Relaxed structures from a DFT study of atomic H adsorbed on Ru(0001) precovered with 3.8 CO per nm²

They can include metastable forms and reference structures, such as a clean host or a free molecule. Learned potentials proposed many of the starting structures, and made any amorphous part.

A slab (C6O6Ru100), relaxed in rev-vdW-DF2 with the first 50 atoms held:
112
Lattice="13.5531 0 0 -6.7765 11.7373 0 0 0 25" pbc="T T F"
Ru 0 1.565 6
Ru 2.711 1.565 6
Ru 5.421 1.565 6
Ru 8.132 1.565 6
Ru 10.842 1.565 6
Ru -1.355 3.912 6
Ru 1.355 3.912 6
Ru 4.066 3.912 6
Ru 6.777 3.912 6
Ru 9.487 3.912 6
Ru -2.711 6.26 6
Ru 0 6.26 6
Ru 2.711 6.26 6
Ru 5.421 6.26 6
Ru 8.132 6.26 6
Ru -4.066 8.607 6
Ru -1.355 8.607 6
Ru 1.355 8.607 6
Ru 4.066 8.607 6
Ru 6.776 8.607 6
Ru -5.421 10.955 6
Ru -2.711 10.955 6
Ru 0 10.955 6
Ru 2.711 10.955 6
Ru 5.421 10.955 6
Ru 1.355 0.782 8.138
Ru 4.066 0.782 8.138
Ru 6.777 0.782 8.138
Ru 9.487 0.782 8.138
Ru 12.198 0.782 8.138
Ru 0 3.13 8.138
Ru 2.711 3.13 8.138
Ru 5.421 3.13 8.138
Ru 8.132 3.13 8.138
Ru 10.843 3.13 8.138
Ru -1.355 5.477 8.138
Ru 1.355 5.477 8.138
Ru 4.066 5.477 8.138
Ru 6.777 5.477 8.138
Ru 9.487 5.477 8.138
Ru -2.711 7.825 8.138
Ru 0 7.825 8.138
Ru 2.711 7.825 8.138
Ru 5.421 7.825 8.138
Ru 8.132 7.825 8.138
Ru -4.066 10.172 8.138
Ru -1.355 10.172 8.138
Ru 1.355 10.172 8.138
Ru 4.066 10.172 8.138
Ru 6.777 10.172 8.138
Ru 8.132 1.547 10.258
Ru 0.002 1.557 10.266
Ru 2.693 1.574 10.259
Ru 5.437 1.572 10.266
Ru 10.838 1.577 10.274
Ru -1.363 3.908 10.265
Ru 1.367 3.921 10.262
Ru 4.062 3.895 10.267
Ru 6.761 3.924 10.267
Ru 9.497 3.915 10.273
Ru 8.131 6.245 10.262
Ru -2.721 6.264 10.284
Ru 0 6.25 10.284
Ru 2.702 6.266 10.273
Ru 5.436 6.268 10.258
Ru -4.067 8.614 10.265
Ru -1.348 8.613 10.284
Ru 1.362 8.604 10.265
Ru 4.055 8.6 10.274
Ru 6.769 8.609 10.267
Ru -2.713 10.944 10.274
Ru -5.412 10.952 10.274
Ru -0.015 10.962 10.262
Ru 2.716 10.96 10.267
Ru 5.421 10.955 10.296
Ru 1.345 0.759 12.33
Ru 6.778 0.781 12.324
Ru 9.513 0.78 12.33
Ru 12.196 0.766 12.335
Ru 2.711 3.129 12.324
Ru 5.421 3.128 12.321
Ru 10.84 3.133 12.334
Ru -1.363 5.498 12.333
Ru 1.35 5.493 12.333
Ru 6.776 5.476 12.325
Ru 9.504 5.469 12.332
Ru -2.687 7.817 12.335
Ru -0.014 7.807 12.334
Ru 2.709 7.818 12.335
Ru 5.406 7.845 12.328
Ru -4.062 10.172 12.334
Ru -1.368 10.159 12.332
Ru 4.083 10.178 12.335
Ru 6.763 10.179 12.336
Ru 4.063 0.783 12.455
Ru 0.001 3.127 12.461
Ru 8.132 3.123 12.457
Ru 4.072 5.477 12.457
Ru 8.134 7.823 12.459
Ru 1.356 10.168 12.46
C 4.088 0.797 14.346
C 8.098 3.092 14.347
C 4.082 5.433 14.348
C 8.118 7.784 14.349
C 1.344 10.162 14.35
C 0.012 3.104 14.351
O 4.106 0.803 15.503
O 0.018 3.084 15.508
O 8.075 3.073 15.505
O 4.086 5.403 15.505
O 8.103 7.759 15.507
O 1.338 10.158 15.507

A slab (C6O6Ru100), relaxed in rev-vdW-DF2 with the first 50 atoms held:
112
Lattice="13.5531 0 0 -6.7765 11.7373 0 0 0 25" pbc="T T F"
Ru 0 1.565 6
Ru 2.711 1.565 6
Ru 5.421 1.565 6
Ru 8.132 1.565 6
Ru 10.842 1.565 6
Ru -1.355 3.912 6
Ru 1.355 3.912 6
Ru 4.066 3.912 6
Ru 6.777 3.912 6
Ru 9.487 3.912 6
Ru -2.711 6.26 6
Ru 0 6.26 6
Ru 2.711 6.26 6
Ru 5.421 6.26 6
Ru 8.132 6.26 6
Ru -4.066 8.607 6
Ru -1.355 8.607 6
Ru 1.355 8.607 6
Ru 4.066 8.607 6
Ru 6.776 8.607 6
Ru -5.421 10.955 6
Ru -2.711 10.955 6
Ru 0 10.955 6
Ru 2.711 10.955 6
Ru 5.421 10.955 6
Ru 1.355 0.782 8.138
Ru 4.066 0.782 8.138
Ru 6.777 0.782 8.138
Ru 9.487 0.782 8.138
Ru 12.198 0.782 8.138
Ru 0 3.13 8.138
Ru 2.711 3.13 8.138
Ru 5.421 3.13 8.138
Ru 8.132 3.13 8.138
Ru 10.843 3.13 8.138
Ru -1.355 5.477 8.138
Ru 1.355 5.477 8.138
Ru 4.066 5.477 8.138
Ru 6.777 5.477 8.138
Ru 9.487 5.477 8.138
Ru -2.711 7.825 8.138
Ru 0 7.825 8.138
Ru 2.711 7.825 8.138
Ru 5.421 7.825 8.138
Ru 8.132 7.825 8.138
Ru -4.066 10.172 8.138
Ru -1.355 10.172 8.138
Ru 1.355 10.172 8.138
Ru 4.066 10.172 8.138
Ru 6.777 10.172 8.138
Ru 0.009 1.561 10.275
Ru 2.71 1.556 10.272
Ru 5.409 1.561 10.274
Ru 8.131 1.567 10.289
Ru 10.842 1.567 10.289
Ru -1.354 3.902 10.265
Ru 1.339 3.922 10.259
Ru 4.081 3.922 10.259
Ru 6.776 3.902 10.265
Ru 9.485 3.921 10.268
Ru 2.71 6.241 10.266
Ru -2.718 6.259 10.274
Ru 0.013 6.268 10.269
Ru 5.405 6.268 10.27
Ru 8.139 6.257 10.273
Ru -4.068 8.619 10.279
Ru -1.352 8.591 10.26
Ru 1.337 8.616 10.259
Ru 4.081 8.616 10.258
Ru 6.771 8.59 10.26
Ru 2.709 10.941 10.286
Ru -5.417 10.96 10.273
Ru -2.715 10.96 10.271
Ru 0.012 10.959 10.267
Ru 5.409 10.959 10.267
Ru 1.355 0.785 12.335
Ru 4.065 0.783 12.335
Ru 6.788 0.791 12.336
Ru 9.489 0.787 12.341
Ru 12.185 0.791 12.337
Ru -0.009 3.109 12.33
Ru 5.436 3.108 12.329
Ru 8.141 3.11 12.336
Ru 10.836 3.113 12.334
Ru 1.356 5.477 12.323
Ru 4.065 5.476 12.324
Ru 9.488 5.485 12.335
Ru -2.73 7.824 12.328
Ru 0.002 7.822 12.325
Ru 5.42 7.824 12.325
Ru 8.152 7.821 12.328
Ru -4.064 10.164 12.333
Ru 1.365 10.19 12.333
Ru 4.056 10.191 12.332
Ru 2.712 3.13 12.456
Ru -1.354 5.47 12.46
Ru 6.778 5.472 12.46
Ru 2.713 7.827 12.453
Ru -1.351 10.168 12.459
Ru 6.779 10.169 12.457
C 2.726 3.153 14.347
C -1.324 5.473 14.35
C 6.762 5.467 14.35
C 2.722 7.809 14.344
C 6.771 10.149 14.348
C -1.333 10.15 14.35
O 2.735 3.162 15.505
O -1.305 5.476 15.508
O 6.752 5.465 15.507
O 2.728 7.793 15.501
O -1.323 10.14 15.507
O 6.77 10.139 15.505

A slab (C6O6Ru100), relaxed in rev-vdW-DF2 with the first 50 atoms held:
112
Lattice="13.5531 0 0 -6.7765 11.7373 0 0 0 25" pbc="T T F"
Ru 0 1.565 6
Ru 2.711 1.565 6
Ru 5.421 1.565 6
Ru 8.132 1.565 6
Ru 10.842 1.565 6
Ru -1.355 3.912 6
Ru 1.355 3.912 6
Ru 4.066 3.912 6
Ru 6.777 3.912 6
Ru 9.487 3.912 6
Ru -2.711 6.26 6
Ru 0 6.26 6
Ru 2.711 6.26 6
Ru 5.421 6.26 6
Ru 8.132 6.26 6
Ru -4.066 8.607 6
Ru -1.355 8.607 6
Ru 1.355 8.607 6
Ru 4.066 8.607 6
Ru 6.776 8.607 6
Ru -5.421 10.955 6
Ru -2.711 10.955 6
Ru 0 10.955 6
Ru 2.711 10.955 6
Ru 5.421 10.955 6
Ru 1.355 0.782 8.138
Ru 4.066 0.782 8.138
Ru 6.777 0.782 8.138
Ru 9.487 0.782 8.138
Ru 12.198 0.782 8.138
Ru 0 3.13 8.138
Ru 2.711 3.13 8.138
Ru 5.421 3.13 8.138
Ru 8.132 3.13 8.138
Ru 10.843 3.13 8.138
Ru -1.355 5.477 8.138
Ru 1.355 5.477 8.138
Ru 4.066 5.477 8.138
Ru 6.777 5.477 8.138
Ru 9.487 5.477 8.138
Ru -2.711 7.825 8.138
Ru 0 7.825 8.138
Ru 2.711 7.825 8.138
Ru 5.421 7.825 8.138
Ru 8.132 7.825 8.138
Ru -4.066 10.172 8.138
Ru -1.355 10.172 8.138
Ru 1.355 10.172 8.138
Ru 4.066 10.172 8.138
Ru 6.777 10.172 8.138
Ru 0.009 1.56 10.281
Ru 2.71 1.559 10.273
Ru 5.41 1.56 10.281
Ru 8.125 1.568 10.274
Ru 10.848 1.568 10.273
Ru -1.355 3.906 10.273
Ru 1.34 3.92 10.252
Ru 4.079 3.921 10.253
Ru 6.777 3.906 10.273
Ru 9.485 3.914 10.26
Ru 2.711 6.242 10.281
Ru -2.716 6.265 10.274
Ru 0.01 6.267 10.276
Ru 5.409 6.267 10.277
Ru 8.137 6.263 10.273
Ru -4.067 8.62 10.281
Ru -1.356 8.591 10.253
Ru 1.338 8.617 10.281
Ru 4.082 8.616 10.281
Ru 6.775 8.592 10.253
Ru 2.71 10.943 10.276
Ru -5.416 10.959 10.273
Ru -2.715 10.958 10.272
Ru 0.013 10.964 10.253
Ru 5.407 10.964 10.252
Ru 1.351 0.785 12.335
Ru 4.07 0.781 12.334
Ru 6.763 0.803 12.33
Ru 12.211 0.799 12.331
Ru -0.008 3.11 12.331
Ru 5.436 3.11 12.33
Ru 8.131 3.127 12.332
Ru 10.844 3.129 12.33
Ru 1.368 5.5 12.331
Ru 4.055 5.5 12.332
Ru 9.49 5.479 12.332
Ru -2.734 7.826 12.331
Ru 0.026 7.82 12.332
Ru 2.711 7.825 12.334
Ru 5.396 7.823 12.332
Ru 8.157 7.822 12.329
Ru -4.062 10.17 12.334
Ru 1.373 10.152 12.331
Ru 4.053 10.151 12.331
Ru 9.49 0.784 12.46
Ru 2.714 3.134 12.455
Ru -1.355 5.474 12.459
Ru 6.781 5.475 12.46
Ru -1.345 10.167 12.459
Ru 6.775 10.168 12.455
C 9.503 0.732 14.349
C 2.728 3.156 14.346
C -1.293 5.484 14.349
C -1.304 10.15 14.349
C 6.771 10.138 14.346
C 6.755 5.501 14.35
O 9.513 0.7 15.507
O 2.737 3.163 15.504
O -1.253 5.487 15.506
O 6.74 5.517 15.508
O -1.283 10.143 15.507
O 6.776 10.122 15.504

A slab (C6O6Ru100), relaxed in rev-vdW-DF2 with the first 50 atoms held:
112
Lattice="13.5531 0 0 -6.7765 11.7373 0 0 0 25" pbc="T T F"
Ru 0 1.565 6
Ru 2.711 1.565 6
Ru 5.421 1.565 6
Ru 8.132 1.565 6
Ru 10.842 1.565 6
Ru -1.355 3.912 6
Ru 1.355 3.912 6
Ru 4.066 3.912 6
Ru 6.777 3.912 6
Ru 9.487 3.912 6
Ru -2.711 6.26 6
Ru 0 6.26 6
Ru 2.711 6.26 6
Ru 5.421 6.26 6
Ru 8.132 6.26 6
Ru -4.066 8.607 6
Ru -1.355 8.607 6
Ru 1.355 8.607 6
Ru 4.066 8.607 6
Ru 6.776 8.607 6
Ru -5.421 10.955 6
Ru -2.711 10.955 6
Ru 0 10.955 6
Ru 2.711 10.955 6
Ru 5.421 10.955 6
Ru 1.355 0.782 8.138
Ru 4.066 0.782 8.138
Ru 6.777 0.782 8.138
Ru 9.487 0.782 8.138
Ru 12.198 0.782 8.138
Ru 0 3.13 8.138
Ru 2.711 3.13 8.138
Ru 5.421 3.13 8.138
Ru 8.132 3.13 8.138
Ru 10.843 3.13 8.138
Ru -1.355 5.477 8.138
Ru 1.355 5.477 8.138
Ru 4.066 5.477 8.138
Ru 6.777 5.477 8.138
Ru 9.487 5.477 8.138
Ru -2.711 7.825 8.138
Ru 0 7.825 8.138
Ru 2.711 7.825 8.138
Ru 5.421 7.825 8.138
Ru 8.132 7.825 8.138
Ru -4.066 10.172 8.138
Ru -1.355 10.172 8.138
Ru 1.355 10.172 8.138
Ru 4.066 10.172 8.138
Ru 6.777 10.172 8.138
Ru -0.001 1.553 10.256
Ru 2.698 1.571 10.283
Ru 5.416 1.575 10.267
Ru 8.136 1.575 10.267
Ru 10.854 1.571 10.283
Ru -1.357 3.917 10.265
Ru 1.356 3.918 10.266
Ru 4.077 3.918 10.292
Ru 6.776 3.897 10.252
Ru 9.474 3.919 10.293
Ru -2.709 6.251 10.274
Ru -0.002 6.265 10.261
Ru 2.708 6.251 10.274
Ru 5.406 6.271 10.26
Ru 8.145 6.271 10.26
Ru -4.085 8.614 10.26
Ru -1.349 8.614 10.272
Ru 1.348 8.613 10.271
Ru 4.082 8.614 10.26
Ru 6.777 8.591 10.268
Ru -2.702 10.946 10.271
Ru 2.698 10.946 10.271
Ru -5.413 10.962 10.273
Ru -0.001 10.951 10.274
Ru 5.412 10.963 10.274
Ru 1.383 0.776 12.33
Ru 4.049 0.791 12.332
Ru 9.509 0.788 12.332
Ru 12.171 0.779 12.331
Ru 2.729 3.131 12.336
Ru 5.392 3.128 12.333
Ru 8.16 3.126 12.333
Ru 10.825 3.134 12.335
Ru -1.356 5.474 12.332
Ru 1.356 5.478 12.332
Ru 4.056 5.466 12.332
Ru 9.499 5.467 12.331
Ru 0.002 7.824 12.333
Ru 5.424 7.825 12.324
Ru 8.13 7.826 12.326
Ru -4.053 10.19 12.329
Ru -1.359 10.172 12.335
Ru 1.358 10.171 12.335
Ru 4.053 10.192 12.327
Ru 6.778 0.785 12.459
Ru 0.003 3.126 12.46
Ru 6.779 5.472 12.454
Ru -2.709 7.828 12.458
Ru 2.715 7.827 12.459
Ru 6.778 10.173 12.458
C 6.784 0.788 14.349
C 6.787 5.46 14.345
C -2.728 7.812 14.349
C 6.78 10.16 14.348
C 0.008 3.091 14.35
C 2.745 7.816 14.35
O 6.788 0.787 15.507
O 0.011 3.077 15.508
O 6.792 5.459 15.503
O -2.734 7.8 15.507
O 2.76 7.807 15.508
O 6.781 10.152 15.506

A slab (C6HO6Ru100), relaxed in rev-vdW-DF2 with the first 50 atoms held:
113
Lattice="13.5531 0 0 -6.7765 11.7373 0 0 0 22.5" pbc="T T F"
Ru 0 1.565 6
Ru 2.711 1.565 6
Ru 5.421 1.565 6
Ru 8.132 1.565 6
Ru 10.842 1.565 6
Ru -1.355 3.912 6
Ru 1.355 3.912 6
Ru 4.066 3.912 6
Ru 6.777 3.912 6
Ru 9.487 3.912 6
Ru -2.711 6.26 6
Ru 0 6.26 6
Ru 2.711 6.26 6
Ru 5.421 6.26 6
Ru 8.132 6.26 6
Ru -4.066 8.607 6
Ru -1.355 8.607 6
Ru 1.355 8.607 6
Ru 4.066 8.607 6
Ru 6.776 8.607 6
Ru -5.421 10.955 6
Ru -2.711 10.955 6
Ru 0 10.955 6
Ru 2.711 10.955 6
Ru 5.421 10.955 6
Ru 1.355 0.782 8.138
Ru 4.066 0.782 8.138
Ru 6.777 0.782 8.138
Ru 9.487 0.782 8.138
Ru 12.198 0.782 8.138
Ru 0 3.13 8.138
Ru 2.711 3.13 8.138
Ru 5.421 3.13 8.138
Ru 8.132 3.13 8.138
Ru 10.843 3.13 8.138
Ru -1.355 5.477 8.138
Ru 1.355 5.477 8.138
Ru 4.066 5.477 8.138
Ru 6.777 5.477 8.138
Ru 9.487 5.477 8.138
Ru -2.711 7.825 8.138
Ru 0 7.825 8.138
Ru 2.711 7.825 8.138
Ru 5.421 7.825 8.138
Ru 8.132 7.825 8.138
Ru -4.066 10.172 8.138
Ru -1.355 10.172 8.138
Ru 1.355 10.172 8.138
Ru 4.066 10.172 8.138
Ru 6.777 10.172 8.138
Ru 0.002 1.555 10.272
Ru 2.707 1.567 10.263
Ru 5.42 1.559 10.274
Ru 8.116 1.573 10.259
Ru 10.857 1.571 10.259
Ru -1.372 3.922 10.266
Ru 1.365 3.915 10.272
Ru 4.059 3.914 10.265
Ru 6.788 3.921 10.262
Ru 9.484 3.895 10.265
Ru 0.001 6.244 10.259
Ru 5.419 6.245 10.275
Ru -2.697 6.271 10.265
Ru 2.704 6.263 10.275
Ru 8.118 6.268 10.272
Ru -4.068 8.592 10.262
Ru -1.371 8.617 10.258
Ru 1.358 8.615 10.271
Ru 4.06 8.611 10.296
Ru 6.788 8.617 10.275
Ru 2.705 10.948 10.271
Ru -5.426 10.959 10.265
Ru -2.707 10.959 10.274
Ru 0.005 10.952 10.275
Ru 5.415 10.959 10.276
Ru 1.353 0.779 12.331
Ru 4.07 0.779 12.331
Ru 6.77 0.766 12.33
Ru 12.209 0.769 12.329
Ru 2.712 3.133 12.331
Ru 8.132 3.131 12.322
Ru 10.843 3.131 12.32
Ru -1.357 5.475 12.32
Ru 1.373 5.474 12.329
Ru 4.06 5.497 12.334
Ru 6.767 5.497 12.33
Ru -2.712 7.823 12.321
Ru 5.431 7.819 12.338
Ru 8.109 7.822 12.33
Ru -1.345 10.185 12.33
Ru 6.756 10.167 12.334
Ru 2.733 7.803 12.358
Ru 1.339 10.181 12.355
Ru 4.096 10.163 12.358
Ru 9.488 0.797 12.453
Ru 0.002 3.128 12.456
Ru 5.422 3.131 12.457
Ru 9.489 5.476 12.454
Ru -0.014 7.816 12.453
Ru -4.067 10.169 12.457
H 2.736 9.374 13.411
C 9.509 0.847 14.344
C -0.023 3.139 14.347
C 5.46 3.13 14.348
C 9.502 5.462 14.345
C -0.061 7.763 14.344
C -4.055 10.118 14.348
O 9.52 0.875 15.501
O -0.035 3.144 15.505
O 5.48 3.122 15.506
O 9.511 5.453 15.503
O -0.091 7.731 15.5
O -4.044 10.091 15.505

A slab (C6HO6Ru100), relaxed in rev-vdW-DF2 with the first 50 atoms held:
113
Lattice="13.5531 0 0 -6.7765 11.7373 0 0 0 22.5" pbc="T T F"
Ru 0 1.565 6
Ru 2.711 1.565 6
Ru 5.421 1.565 6
Ru 8.132 1.565 6
Ru 10.842 1.565 6
Ru -1.355 3.912 6
Ru 1.355 3.912 6
Ru 4.066 3.912 6
Ru 6.777 3.912 6
Ru 9.487 3.912 6
Ru -2.711 6.26 6
Ru 0 6.26 6
Ru 2.711 6.26 6
Ru 5.421 6.26 6
Ru 8.132 6.26 6
Ru -4.066 8.607 6
Ru -1.355 8.607 6
Ru 1.355 8.607 6
Ru 4.066 8.607 6
Ru 6.776 8.607 6
Ru -5.421 10.955 6
Ru -2.711 10.955 6
Ru 0 10.955 6
Ru 2.711 10.955 6
Ru 5.421 10.955 6
Ru 1.355 0.782 8.138
Ru 4.066 0.782 8.138
Ru 6.777 0.782 8.138
Ru 9.487 0.782 8.138
Ru 12.198 0.782 8.138
Ru 0 3.13 8.138
Ru 2.711 3.13 8.138
Ru 5.421 3.13 8.138
Ru 8.132 3.13 8.138
Ru 10.843 3.13 8.138
Ru -1.355 5.477 8.138
Ru 1.355 5.477 8.138
Ru 4.066 5.477 8.138
Ru 6.777 5.477 8.138
Ru 9.487 5.477 8.138
Ru -2.711 7.825 8.138
Ru 0 7.825 8.138
Ru 2.711 7.825 8.138
Ru 5.421 7.825 8.138
Ru 8.132 7.825 8.138
Ru -4.066 10.172 8.138
Ru -1.355 10.172 8.138
Ru 1.355 10.172 8.138
Ru 4.066 10.172 8.138
Ru 6.777 10.172 8.138
Ru 0 1.545 10.266
Ru 2.694 1.573 10.271
Ru 5.429 1.563 10.272
Ru 8.123 1.563 10.271
Ru 10.858 1.572 10.267
Ru -1.373 3.922 10.257
Ru 1.371 3.921 10.259
Ru 4.061 3.895 10.259
Ru 6.775 3.924 10.277
Ru 9.49 3.896 10.258
Ru -0.001 6.245 10.283
Ru -2.7 6.263 10.266
Ru 2.699 6.26 10.258
Ru 5.426 6.264 10.271
Ru 8.129 6.265 10.27
Ru -4.078 8.603 10.273
Ru -1.356 8.611 10.288
Ru 1.357 8.61 10.295
Ru 4.076 8.604 10.281
Ru 6.777 8.598 10.271
Ru -2.709 10.944 10.266
Ru 2.713 10.947 10.27
Ru -5.406 10.964 10.259
Ru -0.008 10.966 10.262
Ru 5.408 10.965 10.256
Ru 1.354 0.78 12.323
Ru 6.778 0.789 12.332
Ru 12.195 0.782 12.323
Ru 2.71 3.13 12.324
Ru 5.442 3.127 12.327
Ru 8.112 3.13 12.325
Ru 10.846 3.128 12.322
Ru -1.344 5.494 12.33
Ru 1.343 5.498 12.331
Ru 6.779 5.47 12.332
Ru -2.698 7.833 12.335
Ru -0.009 7.824 12.341
Ru 5.438 7.818 12.335
Ru 8.131 7.824 12.335
Ru -4.051 10.15 12.329
Ru -1.348 10.151 12.334
Ru 1.333 10.163 12.349
Ru 4.07 10.164 12.349
Ru 0.003 3.131 12.45
Ru 2.692 7.813 12.355
Ru 4.069 0.777 12.458
Ru 9.489 0.793 12.455
Ru 4.072 5.473 12.45
Ru 9.492 5.472 12.458
Ru 6.782 10.169 12.451
H 2.697 9.368 13.418
C 4.06 0.78 14.348
C 9.511 0.847 14.346
C 0.004 3.116 14.342
C 4.05 5.465 14.342
C 9.512 5.455 14.349
C 6.778 10.2 14.342
O 4.054 0.784 15.506
O 9.524 0.875 15.503
O 0.006 3.102 15.499
O 9.523 5.446 15.507
O 4.041 5.465 15.499
O 6.772 10.214 15.5

A slab (C6HO6Ru100), relaxed in rev-vdW-DF2 with the first 50 atoms held:
113
Lattice="13.5531 0 0 -6.7765 11.7373 0 0 0 22.5" pbc="T T F"
Ru 0 1.565 6
Ru 2.711 1.565 6
Ru 5.421 1.565 6
Ru 8.132 1.565 6
Ru 10.842 1.565 6
Ru -1.355 3.912 6
Ru 1.355 3.912 6
Ru 4.066 3.912 6
Ru 6.777 3.912 6
Ru 9.487 3.912 6
Ru -2.711 6.26 6
Ru 0 6.26 6
Ru 2.711 6.26 6
Ru 5.421 6.26 6
Ru 8.132 6.26 6
Ru -4.066 8.607 6
Ru -1.355 8.607 6
Ru 1.355 8.607 6
Ru 4.066 8.607 6
Ru 6.776 8.607 6
Ru -5.421 10.955 6
Ru -2.711 10.955 6
Ru 0 10.955 6
Ru 2.711 10.955 6
Ru 5.421 10.955 6
Ru 1.355 0.782 8.138
Ru 4.066 0.782 8.138
Ru 6.777 0.782 8.138
Ru 9.487 0.782 8.138
Ru 12.198 0.782 8.138
Ru 0 3.13 8.138
Ru 2.711 3.13 8.138
Ru 5.421 3.13 8.138
Ru 8.132 3.13 8.138
Ru 10.843 3.13 8.138
Ru -1.355 5.477 8.138
Ru 1.355 5.477 8.138
Ru 4.066 5.477 8.138
Ru 6.777 5.477 8.138
Ru 9.487 5.477 8.138
Ru -2.711 7.825 8.138
Ru 0 7.825 8.138
Ru 2.711 7.825 8.138
Ru 5.421 7.825 8.138
Ru 8.132 7.825 8.138
Ru -4.066 10.172 8.138
Ru -1.355 10.172 8.138
Ru 1.355 10.172 8.138
Ru 4.066 10.172 8.138
Ru 6.777 10.172 8.138
Ru 1.369 3.916 10.248
Ru -0.003 1.548 10.259
Ru 2.699 1.574 10.292
Ru 5.423 1.55 10.282
Ru 8.12 1.569 10.273
Ru 10.857 1.573 10.267
Ru -1.372 3.92 10.26
Ru 4.058 3.903 10.265
Ru 6.779 3.928 10.269
Ru 9.489 3.896 10.26
Ru 0.001 6.249 10.299
Ru -2.704 6.266 10.271
Ru 2.703 6.257 10.272
Ru 5.424 6.264 10.272
Ru 8.124 6.264 10.27
Ru -4.07 8.606 10.262
Ru -1.366 8.607 10.26
Ru 1.347 8.614 10.289
Ru 4.082 8.606 10.266
Ru 6.774 8.6 10.271
Ru 2.708 10.945 10.271
Ru -5.413 10.958 10.275
Ru -2.717 10.954 10.265
Ru 0.009 10.963 10.254
Ru 5.405 10.967 10.261
Ru 1.371 0.778 12.33
Ru 4.054 0.796 12.335
Ru 6.768 0.807 12.331
Ru 12.197 0.784 12.325
Ru 2.731 3.109 12.333
Ru 5.428 3.106 12.329
Ru 8.107 3.132 12.326
Ru 10.845 3.128 12.323
Ru -1.361 5.485 12.332
Ru 1.348 5.486 12.349
Ru 6.782 5.476 12.333
Ru -2.711 7.822 12.33
Ru 2.713 7.844 12.35
Ru 5.419 7.828 12.334
Ru 8.134 7.822 12.332
Ru -4.061 10.174 12.331
Ru 1.376 10.166 12.329
Ru 4.054 10.156 12.327
Ru 0.004 3.131 12.45
Ru -0.011 7.817 12.351
Ru 9.489 0.783 12.458
Ru 4.082 5.465 12.455
Ru 9.489 5.474 12.459
Ru -1.351 10.175 12.456
Ru 6.774 10.168 12.457
H 1.339 7.06 13.427
C 9.519 0.807 14.347
C 0.053 3.145 14.34
C 4.149 5.433 14.345
C 9.51 5.454 14.35
C -1.287 10.181 14.345
C 6.779 10.186 14.348
O 9.54 0.82 15.505
O 0.081 3.155 15.497
O 4.191 5.418 15.502
O 9.526 5.448 15.507
O -1.247 10.181 15.502
O 6.788 10.193 15.505

A slab (C6HO6Ru100), relaxed in rev-vdW-DF2 with the first 50 atoms held:
113
Lattice="13.5531 0 0 -6.7765 11.7373 0 0 0 22.5" pbc="T T F"
Ru 0 1.565 6
Ru 2.711 1.565 6
Ru 5.421 1.565 6
Ru 8.132 1.565 6
Ru 10.842 1.565 6
Ru -1.355 3.912 6
Ru 1.355 3.912 6
Ru 4.066 3.912 6
Ru 6.777 3.912 6
Ru 9.487 3.912 6
Ru -2.711 6.26 6
Ru 0 6.26 6
Ru 2.711 6.26 6
Ru 5.421 6.26 6
Ru 8.132 6.26 6
Ru -4.066 8.607 6
Ru -1.355 8.607 6
Ru 1.355 8.607 6
Ru 4.066 8.607 6
Ru 6.776 8.607 6
Ru -5.421 10.955 6
Ru -2.711 10.955 6
Ru 0 10.955 6
Ru 2.711 10.955 6
Ru 5.421 10.955 6
Ru 1.355 0.782 8.138
Ru 4.066 0.782 8.138
Ru 6.777 0.782 8.138
Ru 9.487 0.782 8.138
Ru 12.198 0.782 8.138
Ru 0 3.13 8.138
Ru 2.711 3.13 8.138
Ru 5.421 3.13 8.138
Ru 8.132 3.13 8.138
Ru 10.843 3.13 8.138
Ru -1.355 5.477 8.138
Ru 1.355 5.477 8.138
Ru 4.066 5.477 8.138
Ru 6.777 5.477 8.138
Ru 9.487 5.477 8.138
Ru -2.711 7.825 8.138
Ru 0 7.825 8.138
Ru 2.711 7.825 8.138
Ru 5.421 7.825 8.138
Ru 8.132 7.825 8.138
Ru -4.066 10.172 8.138
Ru -1.355 10.172 8.138
Ru 1.355 10.172 8.138
Ru 4.066 10.172 8.138
Ru 6.777 10.172 8.138
Ru 0.01 1.56 10.26
Ru 2.71 1.562 10.271
Ru 5.42 1.56 10.267
Ru 8.122 1.569 10.281
Ru 10.848 1.577 10.259
Ru -1.374 3.914 10.255
Ru 1.365 3.915 10.277
Ru 4.064 3.912 10.266
Ru 6.788 3.919 10.255
Ru 9.487 3.903 10.276
Ru 0.003 6.247 10.256
Ru 5.422 6.245 10.274
Ru -2.695 6.27 10.265
Ru 2.707 6.265 10.278
Ru 8.12 6.265 10.273
Ru -4.062 8.59 10.259
Ru -1.367 8.619 10.259
Ru 1.36 8.608 10.262
Ru 4.059 8.607 10.295
Ru 6.791 8.618 10.281
Ru -0.002 10.947 10.279
Ru 5.429 10.947 10.262
Ru -5.432 10.966 10.261
Ru -2.702 10.96 10.274
Ru 2.714 10.954 10.282
Ru 1.383 0.788 12.333
Ru 4.066 0.78 12.332
Ru 6.799 0.764 12.335
Ru 9.463 0.796 12.331
Ru 2.72 3.138 12.332
Ru 8.152 3.113 12.328
Ru 10.832 3.124 12.33
Ru -1.357 5.476 12.317
Ru 1.377 5.482 12.328
Ru 4.06 5.495 12.334
Ru 6.767 5.5 12.331
Ru -2.708 7.824 12.321
Ru 5.432 7.811 12.337
Ru 8.115 7.822 12.327
Ru 6.767 10.142 12.331
Ru -1.347 10.188 12.332
Ru 12.19 0.759 12.441
Ru 0.017 3.148 12.446
Ru 2.735 7.808 12.354
Ru 1.353 10.2 12.355
Ru 4.081 10.151 12.356
Ru 5.43 3.128 12.457
Ru 9.493 5.476 12.456
Ru -0.008 7.816 12.454
Ru -4.068 10.17 12.455
H 2.741 9.4 13.422
C 12.115 0.536 14.319
C 5.465 3.142 14.348
C 0.111 3.347 14.326
C 9.495 5.475 14.347
C -0.037 7.795 14.345
C -4.073 10.134 14.347
O 12.076 0.415 15.469
O 5.48 3.147 15.505
O 0.168 3.46 15.477
O 9.497 5.47 15.505
O -0.056 7.782 15.502
O -4.075 10.118 15.504
